Relaxed structures from a DFT study of the intrinsic stacking fault on (111) in a random fcc Cu0.917Ge0.083 alloy

They can include metastable forms and reference structures, such as a clean host or a free molecule. Learned potentials proposed many of the starting structures, and made any amorphous part.

The alloy (Cu66Ge6), relaxed in r2SCAN:
72
Lattice="7.6564 -4.4204 0 0 8.8409 0 -1.2761 0.7367 12.5104" pbc="T T T"
Cu 3.833 -0.748 1.043
Cu 2.508 5.857 1.01
Cu 6.399 -0.745 1.074
Cu -0.018 1.476 1.08
Cu 2.521 1.478 1.068
Ge 5.119 1.486 1.063
Cu 1.264 3.677 1.066
Cu 3.804 3.676 1.051
Cu 6.382 3.696 1.069
Cu 0.007 5.897 1.066
Cu 5.112 5.875 1.054
Cu 1.25 8.104 1.053
Cu -0.008 0.005 3.144
Cu 2.522 0.004 3.12
Cu 1.267 2.21 3.141
Cu 0.015 4.424 3.148
Cu 5.102 4.399 3.149
Cu 1.241 6.633 3.14
Ge 3.758 6.585 3.051
Cu 6.384 -2.216 3.165
Cu 5.099 0.002 3.157
Cu 3.809 2.205 3.15
Cu 6.383 2.217 3.169
Cu 2.53 4.392 3.151
Cu 2.552 -1.465 5.223
Cu 1.318 0.724 5.175
Cu 3.83 0.771 5.23
Cu 6.409 0.768 5.241
Cu 5.11 2.948 5.229
Cu 0.047 2.966 5.212
Cu 2.58 2.963 5.21
Cu 6.396 5.129 5.221
Cu 1.283 5.166 5.244
Cu 3.841 5.159 5.24
Cu 0.014 7.357 5.215
Ge 5.155 -1.417 5.31
Ge 0.107 1.412 7.247
Cu 3.824 -0.722 7.325
Cu 2.608 1.479 7.31
Cu 5.122 1.489 7.322
Cu 1.315 3.701 7.3
Cu 3.846 3.686 7.303
Cu 6.386 3.654 7.302
Cu 0.015 5.894 7.32
Cu 2.556 5.884 7.322
Cu 5.11 5.871 7.343
Cu 1.313 8.062 7.306
Cu 6.43 -0.711 7.369
Cu 2.555 0 9.399
Cu 5.079 0.046 9.4
Cu 1.278 2.233 9.382
Cu 3.833 2.225 9.383
Cu 6.373 2.211 9.39
Cu 2.553 4.425 9.387
Cu 5.077 4.401 9.408
Cu 0.015 4.453 9.416
Cu 1.269 6.622 9.387
Cu 3.781 6.64 9.395
Cu -0.019 8.826 9.38
Ge 6.283 -2.152 9.496
Cu 5.07 -1.456 11.541
Ge 1.263 0.704 11.483
Cu 3.85 0.726 11.472
Cu 6.391 0.745 11.49
Cu 5.101 2.944 11.467
Cu -0.003 2.967 11.513
Cu 2.543 2.96 11.451
Cu 6.341 5.141 11.503
Cu 1.275 5.154 11.472
Cu 3.806 5.161 11.488
Cu -0.026 7.346 11.458
Cu 2.552 7.342 11.481

The alloy (Cu66Ge6), relaxed in r2SCAN:
72
Lattice="7.6564 -4.4204 0 0 8.8409 0 0 -1.4735 12.5074" pbc="T T T"
Cu 5.078 2.927 0.999
Cu 1.282 5.153 1.05
Cu 3.794 5.168 1.011
Cu 6.378 -3.691 1.059
Cu 2.534 -1.485 1.067
Cu 5.088 -1.486 1.065
Cu 1.25 0.739 1.078
Cu 3.808 0.739 1.071
Ge 6.38 0.72 1.063
Cu 0.003 2.924 1.071
Cu 7.651 2.943 1.06
Cu 2.538 2.956 1.051
Ge 5.031 4.376 3.043
Cu 3.811 -2.209 3.118
Cu 2.543 -0.01 3.136
Cu 1.281 2.213 3.138
Cu 6.363 2.186 3.145
Cu 2.511 4.423 3.143
Cu 1.272 6.631 3.145
Cu 6.383 -2.216 3.155
Cu 0.008 -0.011 3.156
Cu 5.083 -0.021 3.157
Cu 7.655 -0.01 3.165
Cu 3.791 2.183 3.158
Cu 2.599 -1.489 5.176
Cu 5.111 -1.44 5.234
Cu 3.853 0.748 5.219
Cu 6.385 0.737 5.232
Cu 1.321 0.756 5.209
Cu 5.116 2.942 5.232
Cu 0.028 2.976 5.24
Cu 2.554 2.953 5.243
Cu 1.289 5.146 5.221
Cu 3.835 5.159 5.216
Cu 0.012 7.338 5.213
Ge 6.433 -3.631 5.297
Ge 1.39 -0.798 7.231
Cu 5.104 -2.933 7.322
Cu 3.891 -0.729 7.313
Cu 6.403 -0.72 7.323
Cu 2.589 1.495 7.297
Cu 5.124 1.479 7.306
Cu 1.289 3.681 7.317
Cu 3.833 3.673 7.313
Cu 6.385 3.66 7.332
Cu 0.008 5.867 7.299
Cu 2.593 5.852 7.3
Cu 0.05 1.5 7.366
Cu 3.829 -2.205 9.394
Cu 6.352 -2.164 9.403
Cu 2.547 0.029 9.372
Cu 5.112 0.022 9.379
Cu 1.29 2.247 9.424
Cu 3.828 2.216 9.383
Cu 6.361 2.198 9.407
Cu -0.001 4.43 9.394
Cu 2.545 4.414 9.376
Cu 5.051 4.428 9.392
Cu 1.262 6.618 9.382
Ge 7.556 -4.363 9.478
Cu 3.815 0.757 11.443
Cu 6.344 -3.686 11.529
Ge 2.564 -1.479 11.507
Cu 5.117 -1.467 11.468
Cu 6.378 0.744 11.458
Cu 1.274 0.759 11.501
Cu 5.085 2.942 11.478
Cu 7.631 2.927 11.503
Cu 0.007 2.954 11.481
Cu 2.551 2.954 11.468
Cu 1.277 5.147 11.46
Cu 3.832 5.14 11.47

The alloy (Cu66Ge6), relaxed in r2SCAN:
72
Lattice="7.6564 -4.4204 0 0 8.8409 0 1.2761 0.7367 12.4935" pbc="T T T"
Cu 5.087 2.954 1.037
Cu 3.813 5.148 1.045
Cu 5.095 -1.486 1.074
Cu 7.679 -1.48 1.059
Cu 1.261 0.742 1.069
Cu 3.814 0.744 1.067
Ge 6.383 0.736 1.061
Cu 7.648 2.948 1.059
Cu 2.55 2.959 1.063
Cu 1.294 5.157 1.051
Cu 6.387 5.151 1.055
Cu 2.533 7.355 1.064
Cu 7.675 -2.953 3.131
Cu 3.798 -0.734 3.141
Cu 6.372 -0.722 3.15
Cu 2.557 1.466 3.125
Cu 5.099 1.486 3.137
Cu 1.29 3.68 3.139
Cu 3.821 3.659 3.136
Cu 6.394 3.68 3.144
Cu 2.529 5.885 3.135
Ge 5.078 5.871 3.141
Cu 1.274 8.1 3.135
Cu 7.67 1.49 3.152
Cu 5.083 -1.47 5.237
Ge 7.667 -1.446 5.224
Cu 1.276 0.711 5.2
Cu 3.864 0.719 5.17
Cu 6.379 0.758 5.224
Cu 5.126 2.939 5.223
Cu 7.658 2.942 5.226
Cu 2.584 2.961 5.211
Cu 6.391 5.136 5.249
Cu 1.294 5.177 5.237
Cu 3.829 5.156 5.241
Cu 2.541 7.358 5.226
Ge 2.653 1.41 7.216
Cu 7.656 -2.966 7.319
Cu 3.856 -0.783 7.314
Cu 6.377 -0.733 7.308
Cu 5.156 1.466 7.317
Cu 7.668 1.487 7.311
Cu 1.299 3.7 7.327
Cu 3.86 3.7 7.298
Cu 6.391 3.682 7.314
Cu 2.561 5.889 7.314
Cu 5.104 5.877 7.317
Cu 1.27 8.077 7.298
Cu 6.328 -2.205 9.385
Cu 2.533 -0.009 9.363
Cu 5.106 -0.006 9.392
Cu 7.627 0.05 9.385
Cu 3.824 2.231 9.368
Cu 6.38 2.227 9.377
Cu 5.096 4.422 9.388
Cu 7.629 4.412 9.404
Cu 2.556 4.45 9.404
Cu 1.271 6.641 9.378
Cu 3.82 6.616 9.382
Ge 1.174 2.274 9.462
Cu 5.095 2.971 11.449
Cu 7.652 2.955 11.447
Cu 2.555 7.362 11.445
Cu 5.114 -1.498 11.478
Cu 7.628 -1.468 11.515
Cu 1.256 0.718 11.492
Ge 3.847 0.729 11.489
Cu 6.396 0.737 11.462
Cu 2.554 2.974 11.49
Cu 1.288 5.172 11.465
Cu 3.83 5.163 11.473
Cu 6.364 5.153 11.48

The alloy (Cu66Ge6), relaxed in r2SCAN:
72
Lattice="7.6564 -4.4204 0 0 8.8409 0 -1.2761 0.7367 12.5305" pbc="T T T"
Cu 5.079 -1.475 1.025
Ge 6.368 0.738 1.036
Cu 0.008 2.934 1.044
Cu 5.084 2.948 1.022
Cu 2.54 2.95 1.049
Cu 1.281 5.15 1.034
Cu 3.778 5.133 0.97
Cu 6.383 5.146 1.021
Cu 1.247 0.739 1.069
Cu 3.804 0.743 1.069
Cu -0.011 7.364 1.05
Cu 2.526 7.355 1.054
Ge 5.005 5.844 3.004
Cu 3.793 -0.729 3.142
Cu 6.368 -0.717 3.122
Cu -0.008 1.472 3.142
Cu 2.541 1.466 3.125
Cu 5.088 1.477 3.148
Cu 3.802 3.647 3.116
Cu 1.281 3.677 3.123
Cu 6.379 3.673 3.126
Cu 0.002 5.902 3.138
Cu 2.504 5.888 3.125
Cu 1.262 8.11 3.129
Ge 6.386 -2.137 5.233
Cu 2.566 -0.001 5.21
Cu 5.1 0.041 5.236
Cu 1.327 2.213 5.195
Cu 3.845 2.221 5.211
Cu 6.391 2.219 5.21
Cu 2.554 4.416 5.217
Cu 5.104 4.416 5.203
Cu 0.018 4.457 5.209
Cu 1.284 6.63 5.211
Cu 3.808 6.635 5.22
Cu 0.027 8.816 5.214
Cu 5.113 -2.949 7.292
Cu 3.832 -0.727 7.303
Cu 6.394 -0.706 7.336
Ge 0.173 1.383 7.344
Cu 2.642 1.482 7.308
Cu 5.136 1.492 7.31
Cu 1.314 3.691 7.307
Cu 3.861 3.697 7.3
Cu 6.404 3.657 7.304
Cu 0.015 5.88 7.308
Cu 2.571 5.873 7.298
Cu 1.325 8.036 7.313
Cu 2.558 0 9.396
Cu 5.075 0.046 9.397
Cu 1.301 2.24 9.417
Cu 3.845 2.238 9.381
Cu 6.384 2.208 9.399
Cu 0.006 4.437 9.409
Cu 2.561 4.424 9.392
Cu 5.098 4.417 9.396
Cu 1.276 6.603 9.378
Cu 3.782 6.638 9.378
Cu -0.005 8.802 9.417
Ge 6.28 -2.156 9.466
Cu 5.07 -1.468 11.518
Ge 1.296 0.725 11.519
Cu 3.84 0.747 11.466
Cu 6.386 0.747 11.482
Cu -0.007 2.97 11.517
Cu 2.548 2.974 11.471
Cu 5.104 2.965 11.456
Cu 6.36 5.139 11.514
Cu 1.262 5.151 11.464
Cu 3.813 5.15 11.48
Cu 0.007 7.349 11.47
Cu 2.559 7.344 11.467

The alloy (Cu66Ge6), relaxed in r2SCAN:
72
Lattice="7.6564 -4.4204 0 0 8.8409 0 0 -1.4735 12.5133" pbc="T T T"
Cu 6.378 -3.701 1.038
Cu 2.523 -1.481 1.048
Cu 5.091 -1.486 1.04
Ge 6.373 0.73 1.048
Cu 0.014 2.929 1.049
Cu 5.075 2.943 1.029
Cu 2.539 2.952 1.045
Cu 3.779 5.133 0.989
Cu 1.279 5.154 1.036
Cu 1.25 0.738 1.063
Cu 3.802 0.744 1.054
Cu 7.638 2.934 1.077
Ge 5.023 -2.99 3.038
Cu 1.261 -0.732 3.128
Cu 3.795 -0.72 3.117
Cu 0 1.465 3.142
Cu 2.546 1.474 3.114
Cu 5.092 1.474 3.144
Cu 1.291 3.691 3.115
Cu 3.809 3.658 3.127
Cu 6.375 3.668 3.143
Cu 2.506 5.898 3.122
Cu 6.377 -0.74 3.15
Cu 7.656 1.475 3.158
Cu 3.832 -2.197 5.198
Cu 0.023 -0.015 5.223
Cu 2.593 0.001 5.171
Cu 5.114 0.038 5.221
Cu 3.856 2.229 5.197
Cu 6.395 2.222 5.221
Cu 1.329 2.25 5.163
Cu 2.562 4.435 5.219
Cu 5.121 4.425 5.23
Cu 0.031 4.458 5.217
Cu 1.291 6.633 5.204
Ge 6.432 -2.156 5.307
Ge 1.381 0.768 7.22
Cu 6.385 -3.691 7.339
Cu 2.588 -1.485 7.277
Cu 5.113 -1.466 7.321
Cu 3.895 0.747 7.296
Cu 6.41 0.756 7.31
Cu 5.118 2.948 7.286
Cu 0.047 2.99 7.341
Cu 2.59 2.98 7.29
Cu 1.294 5.175 7.295
Cu 3.827 5.162 7.304
Cu 0.016 7.366 7.303
Cu 3.827 -2.212 9.375
Cu 6.36 -2.196 9.405
Cu 2.559 0.008 9.355
Cu 5.118 0 9.379
Cu 7.655 -0.003 9.4
Cu 1.281 2.207 9.393
Cu 3.836 2.215 9.389
Cu 6.363 2.183 9.398
Cu 2.538 4.406 9.378
Cu 5.048 4.418 9.385
Cu 1.267 6.607 9.379
Ge 7.565 -4.454 9.476
Cu 3.814 0.753 11.444
Cu 6.35 -3.698 11.505
Ge 2.569 -1.489 11.473
Cu 5.114 -1.482 11.471
Cu 1.268 0.747 11.484
Cu 6.368 0.734 11.462
Cu 0.007 2.944 11.467
Cu 2.537 2.937 11.458
Cu 5.084 2.932 11.478
Cu 7.628 2.899 11.528
Cu 1.274 5.139 11.467
Cu 3.829 5.13 11.469

The alloy (Cu66Ge6), relaxed in r2SCAN:
72
Lattice="7.6564 -4.4204 0 0 8.8409 0 1.2761 0.7367 12.5052" pbc="T T T"
Cu 5.092 -1.477 1.034
Cu 3.787 0.742 1.047
Cu 5.072 2.945 1.039
Cu 3.767 5.135 1
Cu 6.384 5.143 1.031
Cu 1.271 5.157 1.046
Cu 2.519 7.359 1.04
Cu 7.671 -1.484 1.059
Cu 1.244 0.74 1.062
Ge 6.361 0.733 1.055
Cu 7.638 2.946 1.055
Cu 2.535 2.956 1.063
Ge 5.029 5.848 3.024
Cu 7.655 -2.954 3.14
Cu 3.795 -0.73 3.108
Cu 2.538 1.472 3.119
Cu 5.076 1.471 3.137
Cu 1.287 3.687 3.137
Cu 3.805 3.658 3.137
Cu 6.373 3.662 3.132
Cu 2.507 5.894 3.118
Cu 1.257 8.104 3.123
Cu 6.373 -0.738 3.152
Cu 7.649 1.476 3.153
Cu 2.594 -0.015 5.157
Cu 5.104 0.035 5.219
Cu 7.684 0.029 5.231
Cu 1.321 2.225 5.194
Cu 3.853 2.227 5.197
Cu 6.386 2.212 5.212
Cu 2.562 4.426 5.229
Cu 5.123 4.419 5.226
Cu 7.672 4.393 5.203
Cu 1.292 6.62 5.193
Cu 3.831 6.633 5.197
Ge 6.434 -2.156 5.302
Ge 1.389 0.665 7.226
Cu 5.11 -1.466 7.307
Cu 3.887 0.743 7.29
Cu 6.404 0.751 7.307
Cu 7.669 2.914 7.279
Cu 2.591 2.96 7.286
Cu 5.128 2.951 7.285
Cu 3.844 5.146 7.297
Cu 6.405 5.132 7.333
Cu 1.3 5.155 7.296
Cu 2.597 7.318 7.281
Cu 7.719 -1.452 7.353
Cu 3.842 -0.745 9.364
Cu 6.379 -0.701 9.374
Cu 2.554 1.487 9.372
Cu 5.117 1.493 9.36
Cu 7.669 1.481 9.377
Cu 1.295 3.721 9.413
Cu 3.825 3.692 9.357
Cu 6.365 3.667 9.395
Cu 2.552 5.893 9.371
Cu 5.07 5.891 9.385
Cu 1.273 8.084 9.367
Ge 7.598 -2.904 9.477
Cu 6.38 0.748 11.446
Cu 2.545 7.355 11.445
Cu 5.1 -1.485 11.471
Cu 7.651 -1.447 11.498
Cu 1.256 0.726 11.478
Ge 3.816 0.738 11.452
Cu 2.544 2.968 11.484
Cu 5.084 2.97 11.458
Cu 7.647 2.952 11.459
Cu 6.344 5.146 11.504
Cu 1.277 5.166 11.467
Cu 3.8 5.151 11.454

The alloy (Cu66Ge6), relaxed in r2SCAN:
72
Lattice="7.6554 -4.4198 0 0 8.8397 0 -1.2759 0.7366 12.5303" pbc="T T T"
Cu 1.295 -0.745 1.048
Cu 3.846 -0.733 1.041
Cu 2.575 1.447 1.012
Cu -0.003 1.461 1.023
Cu 5.098 1.468 1.041
Cu 1.313 3.651 1.042
Cu 3.845 3.688 1.046
Cu 2.611 5.896 1.049
Cu 5.119 -2.936 1.06
Cu 6.373 -0.757 1.059
Cu 6.378 3.715 1.083
Ge 0.094 5.839 1.189
Cu 3.858 -2.2 3.127
Cu 2.581 -0.026 3.126
Cu 5.104 -0.009 3.146
Ge 1.288 2.171 3.092
Cu 3.85 2.206 3.121
Cu 6.353 2.208 3.143
Cu 2.587 4.432 3.133
Cu 5.097 4.417 3.142
Cu -0.027 8.814 3.143
Cu 6.368 -2.228 3.152
Cu -0.015 4.383 3.193
Cu 1.31 6.653 3.186
Cu 2.574 -1.465 5.22
Cu 5.107 -1.476 5.224
Cu 1.226 0.695 5.163
Cu 3.858 0.719 5.201
Cu 6.361 0.733 5.246
Cu -0.037 2.923 5.248
Cu 5.108 2.946 5.208
Cu 2.572 2.954 5.198
Cu 6.348 5.14 5.242
Cu 3.842 5.161 5.225
Cu -0.028 7.373 5.239
Ge 1.273 5.181 5.276
Ge 2.45 1.432 7.163
Cu 5.087 -2.935 7.305
Cu 3.833 -0.755 7.298
Cu 6.355 -0.738 7.332
Cu -0.056 1.466 7.321
Cu 5.111 1.47 7.304
Cu 1.238 3.695 7.328
Cu 3.831 3.704 7.297
Cu 6.373 3.683 7.307
Cu 2.556 5.907 7.346
Cu 1.249 8.084 7.326
Cu -0.027 5.904 7.36
Cu 3.828 -2.194 9.401
Cu 6.373 -2.197 9.393
Cu 2.539 -0.021 9.393
Cu 5.116 -0.015 9.411
Cu 1.237 2.213 9.403
Ge 3.789 2.21 9.367
Cu 6.382 2.208 9.42
Cu -0.006 4.428 9.415
Cu 2.533 4.45 9.404
Cu 5.099 4.471 9.368
Cu 1.274 6.63 9.414
Cu -0.01 8.833 9.404
Cu 6.397 -3.637 11.472
Cu 2.565 -1.462 11.486
Cu 5.112 -1.451 11.486
Cu 1.271 0.729 11.49
Cu 3.82 0.734 11.48
Cu 6.404 0.731 11.519
Cu 0.003 2.955 11.48
Cu 2.529 2.96 11.488
Ge 5.141 3.033 11.54
Cu 1.295 5.158 11.49
Cu 3.828 5.208 11.497
Cu 0.037 7.363 11.488

The alloy (Cu66Ge6), relaxed in r2SCAN:
72
Lattice="7.6554 -4.4198 0 0 8.8397 0 0 -1.4733 12.5091" pbc="T T T"
Cu 2.583 -1.477 1.031
Cu 5.124 -1.482 1.039
Cu 7.651 -1.489 1.048
Cu 1.28 0.748 1.038
Cu 3.837 0.737 1.047
Cu 2.57 2.934 1.04
Cu 3.869 5.154 1.049
Cu 6.394 -3.665 1.061
Cu 6.369 0.724 1.08
Cu 5.099 2.957 1.079
Ge 1.31 5.131 1.078
Cu 0.029 7.398 1.106
Cu 3.857 -2.238 3.141
Cu 6.383 -2.218 3.148
Ge 2.545 -0.032 3.107
Cu 5.117 -0.016 3.139
Cu 1.257 2.203 3.129
Cu 3.854 2.209 3.128
Cu 2.572 4.405 3.142
Cu 5.128 4.417 3.137
Cu 1.254 6.595 3.15
Cu 7.637 -4.421 3.16
Cu 7.631 -0.017 3.15
Cu 6.365 2.204 3.159
Cu 6.371 -3.693 5.237
Cu 2.501 -1.511 5.173
Cu 5.132 -1.496 5.214
Cu 7.637 -1.482 5.238
Cu 1.233 0.728 5.23
Cu 3.845 0.739 5.204
Cu 6.385 0.73 5.22
Cu 5.114 2.943 5.241
Cu 7.622 2.931 5.237
Ge 2.544 2.97 5.238
Cu 1.253 5.164 5.23
Cu 3.838 5.157 5.216
Ge 3.728 -0.783 7.176
Cu 5.097 -2.97 7.304
Cu 7.625 -2.95 7.327
Cu 1.215 -0.733 7.308
Cu 6.386 -0.743 7.307
Cu 2.513 1.487 7.305
Cu 5.108 1.481 7.31
Cu 7.652 1.477 7.305
Cu 1.253 3.696 7.337
Cu 3.829 3.691 7.332
Cu 6.362 3.687 7.312
Cu 2.523 5.876 7.319
Cu 7.653 -4.414 9.397
Cu 3.822 -2.222 9.398
Cu 6.391 -2.231 9.402
Cu 2.527 0.012 9.384
Ge 5.096 0.01 9.403
Cu 1.273 2.214 9.396
Cu 3.807 2.244 9.391
Cu 6.383 2.246 9.382
Cu 0.017 4.421 9.402
Cu 2.553 4.428 9.396
Cu 5.104 4.43 9.391
Cu 1.275 6.637 9.395
Cu 6.393 -3.676 11.469
Cu 2.558 -1.466 11.48
Cu 5.116 -1.48 11.491
Cu 1.287 0.732 11.462
Cu 3.814 0.755 11.481
Cu 0.022 2.933 11.483
Cu 2.572 2.955 11.461
Cu 5.106 2.987 11.479
Cu 1.326 5.175 11.465
Cu 3.857 5.17 11.462
Cu 0.027 7.406 11.474
Ge 6.446 0.814 11.592

The alloy (Cu66Ge6), relaxed in r2SCAN:
72
Lattice="7.6554 -4.4198 0 0 8.8397 0 1.2759 0.7366 12.5113" pbc="T T T"
Cu 5.116 -1.479 1.029
Cu 7.644 -1.485 1.03
Cu 1.285 0.744 1.037
Cu 3.847 0.725 1.042
Cu 2.578 2.938 1.028
Cu 2.577 7.364 1.038
Cu 6.373 0.721 1.075
Cu 5.117 2.967 1.072
Cu 7.703 2.989 1.107
Ge 1.304 5.139 1.075
Cu 3.861 5.164 1.05
Cu 6.392 5.173 1.06
Cu 7.641 -2.948 3.137
Cu 3.851 -0.76 3.1
Cu 6.371 -0.745 3.137
Ge 2.548 1.474 3.119
Cu 5.126 1.478 3.138
Cu 1.25 3.68 3.143
Cu 3.85 3.689 3.131
Cu 6.398 3.685 3.137
Cu 2.554 5.903 3.15
Cu 5.123 5.896 3.114
Cu 7.649 1.485 3.154
Cu 1.29 8.112 3.163
Cu 5.101 -1.486 5.211
Cu 7.634 -1.482 5.232
Cu 3.786 0.691 5.16
Cu 6.39 0.712 5.196
Cu 2.523 2.934 5.219
Cu 5.122 2.943 5.209
Cu 7.658 2.938 5.216
Cu 1.248 5.141 5.233
Ge 3.816 5.151 5.226
Cu 6.387 5.15 5.231
Cu 2.526 7.355 5.239
Cu 1.244 0.727 5.254
Ge 5.017 1.419 7.172
Cu 7.638 -2.944 7.316
Cu 3.795 -0.76 7.319
Cu 6.37 -0.764 7.302
Cu 2.503 1.47 7.31
Cu 7.659 1.46 7.303
Cu 1.248 3.67 7.317
Cu 3.794 3.689 7.31
Cu 6.387 3.692 7.309
Cu 2.522 5.891 7.333
Cu 5.098 5.892 7.324
Cu 1.271 8.104 7.306
Cu 6.376 -2.205 9.384
Cu 2.549 0.009 9.399
Cu 5.094 -0.014 9.397
Cu 7.668 -0.027 9.392
Cu 1.272 2.212 9.393
Cu 3.804 2.219 9.387
Ge 6.377 2.215 9.392
Cu 2.547 4.421 9.393
Cu 5.083 4.45 9.391
Cu 7.657 4.455 9.391
Cu 1.292 6.632 9.394
Cu 3.826 6.633 9.389
Cu 5.127 -1.458 11.454
Cu 7.668 -1.47 11.468
Cu 3.833 0.741 11.49
Cu 6.393 0.728 11.486
Cu 1.301 0.776 11.485
Cu 2.562 2.942 11.457
Cu 5.09 2.962 11.479
Cu 1.293 5.14 11.47
Cu 3.843 5.163 11.463
Cu 6.372 5.202 11.485
Cu 2.596 7.383 11.461
Ge 7.718 3.023 11.593

The alloy (Cu66Ge6), relaxed in r2SCAN:
72
Lattice="7.6554 -4.4198 0 0 8.8397 0 -1.2759 0.7366 12.5172" pbc="T T T"
Cu 2.574 -1.479 1.028
Cu 5.113 -1.486 1.035
Cu 1.28 0.735 1.018
Cu 3.84 0.711 1.027
Cu -0.012 2.929 1.026
Cu 2.579 2.93 1.027
Cu 3.864 5.156 1.047
Cu 6.392 -3.67 1.058
Cu 6.363 0.713 1.079
Cu 5.113 2.96 1.07
Ge 1.304 5.138 1.077
Cu 0.036 7.401 1.107
Cu 5.12 -2.949 3.122
Cu 3.859 -0.763 3.111
Cu 6.371 -0.754 3.134
Ge 2.569 1.445 3.112
Cu -0.023 1.464 3.121
Cu 5.122 1.468 3.137
Cu 1.256 3.675 3.13
Cu 3.858 3.691 3.135
Cu 6.38 3.684 3.14
Cu 2.562 5.915 3.137
Cu 1.271 8.1 3.141
Cu -0.028 5.905 3.151
Cu 3.841 -2.187 5.202
Cu 6.365 -2.211 5.215
Cu 2.551 -0.033 5.174
Cu 5.124 -0.008 5.219
Cu 1.216 2.214 5.182
Cu 3.857 2.212 5.229
Cu 6.373 2.211 5.226
Cu -0.03 4.429 5.208
Cu 5.117 4.424 5.223
Ge 2.546 4.473 5.225
Cu 1.248 6.654 5.223
Cu -0.029 8.83 5.221
Ge 2.459 1.397 7.188
Cu 5.099 -2.938 7.314
Cu 3.825 -0.767 7.285
Cu 6.366 -0.74 7.311
Cu -0.054 1.475 7.308
Cu 5.114 1.463 7.305
Cu 1.23 3.695 7.298
Cu 3.829 3.697 7.31
Cu 6.375 3.68 7.308
Cu -0.023 5.892 7.319
Cu 2.538 5.897 7.326
Cu 1.246 8.062 7.312
Cu 3.825 -2.208 9.387
Cu 6.376 -2.205 9.401
Cu -0.001 0.007 9.391
Cu 2.546 -0.02 9.389
Cu 5.113 -0.027 9.388
Cu 1.252 2.22 9.378
Ge 3.822 2.214 9.382
Cu 6.394 2.205 9.403
Cu -0.006 4.422 9.394
Cu 2.53 4.446 9.388
Cu 5.105 4.454 9.387
Cu 1.27 6.627 9.395
Cu 6.4 -3.651 11.478
Cu 2.575 -1.457 11.456
Cu 5.113 -1.473 11.469
Cu 1.281 0.738 11.478
Cu 3.845 0.72 11.486
Cu 6.397 0.716 11.479
Cu 0.014 2.938 11.454
Cu 2.542 2.96 11.481
Cu 1.293 5.159 11.464
Cu 3.822 5.196 11.487
Cu 0.042 7.38 11.457
Ge 5.169 3.013 11.588

The alloy (Cu66Ge6), relaxed in r2SCAN:
72
Lattice="7.6554 -4.4198 0 0 8.8397 0 0 -1.4733 12.5133" pbc="T T T"
Cu 2.579 -1.474 1.037
Cu 5.119 -1.487 1.043
Cu 7.645 -1.494 1.033
Cu 1.276 0.729 1.02
Cu 3.843 0.714 1.028
Cu 2.583 2.927 1.011
Cu 3.873 5.155 1.038
Cu 6.395 -3.677 1.058
Cu 6.374 0.709 1.087
Cu 5.12 2.953 1.054
Ge 1.323 5.13 1.062
Cu 0.039 7.392 1.105
Cu 5.122 -2.943 3.114
Cu 7.635 -2.949 3.135
Cu 3.851 -0.761 3.119
Cu 6.368 -0.751 3.148
Cu 1.266 -0.743 3.148
Ge 2.556 1.445 3.086
Cu 5.124 1.471 3.132
Cu 7.631 1.48 3.147
Cu 1.254 3.674 3.137
Cu 3.855 3.698 3.107
Cu 6.377 3.683 3.138
Cu 2.562 5.909 3.131
Cu 7.625 -4.428 5.228
Cu 3.837 -2.195 5.191
Cu 6.372 -2.213 5.215
Cu 2.518 -0.014 5.179
Cu 5.124 -0.004 5.215
Cu 7.626 0.002 5.221
Cu 1.235 2.203 5.215
Cu 3.838 2.247 5.169
Cu 6.382 2.215 5.215
Cu 5.114 4.43 5.201
Ge 2.533 4.464 5.246
Cu 1.251 6.653 5.22
Ge 3.736 0.79 7.18
Cu 6.363 -3.69 7.293
Cu 2.53 -1.465 7.291
Cu 5.097 -1.499 7.274
Cu 7.633 -1.476 7.302
Cu 1.214 0.74 7.301
Cu 6.381 0.741 7.313
Cu 7.638 2.947 7.309
Cu 2.513 2.981 7.304
Cu 5.109 2.968 7.294
Cu 1.247 5.181 7.329
Cu 3.828 5.174 7.315
Cu 7.644 -4.427 9.394
Cu 6.38 -2.259 9.382
Cu 3.813 -2.244 9.403
Ge 5.096 -0.074 9.376
Cu 2.521 0.004 9.381
Cu 1.259 2.215 9.392
Cu 3.808 2.22 9.36
Cu 6.386 2.219 9.398
Cu 0.022 4.416 9.402
Cu 2.552 4.421 9.389
Cu 5.096 4.404 9.384
Cu 1.287 6.641 9.383
Cu 2.573 2.94 11.447
Cu 6.388 -3.692 11.475
Cu 2.561 -1.472 11.48
Cu 5.125 -1.501 11.503
Cu 1.285 0.727 11.455
Cu 3.829 0.744 11.453
Cu 0.014 2.925 11.475
Cu 5.101 2.976 11.473
Cu 1.328 5.17 11.462
Cu 3.855 5.162 11.468
Cu 0.026 7.39 11.479
Ge 6.446 0.792 11.571
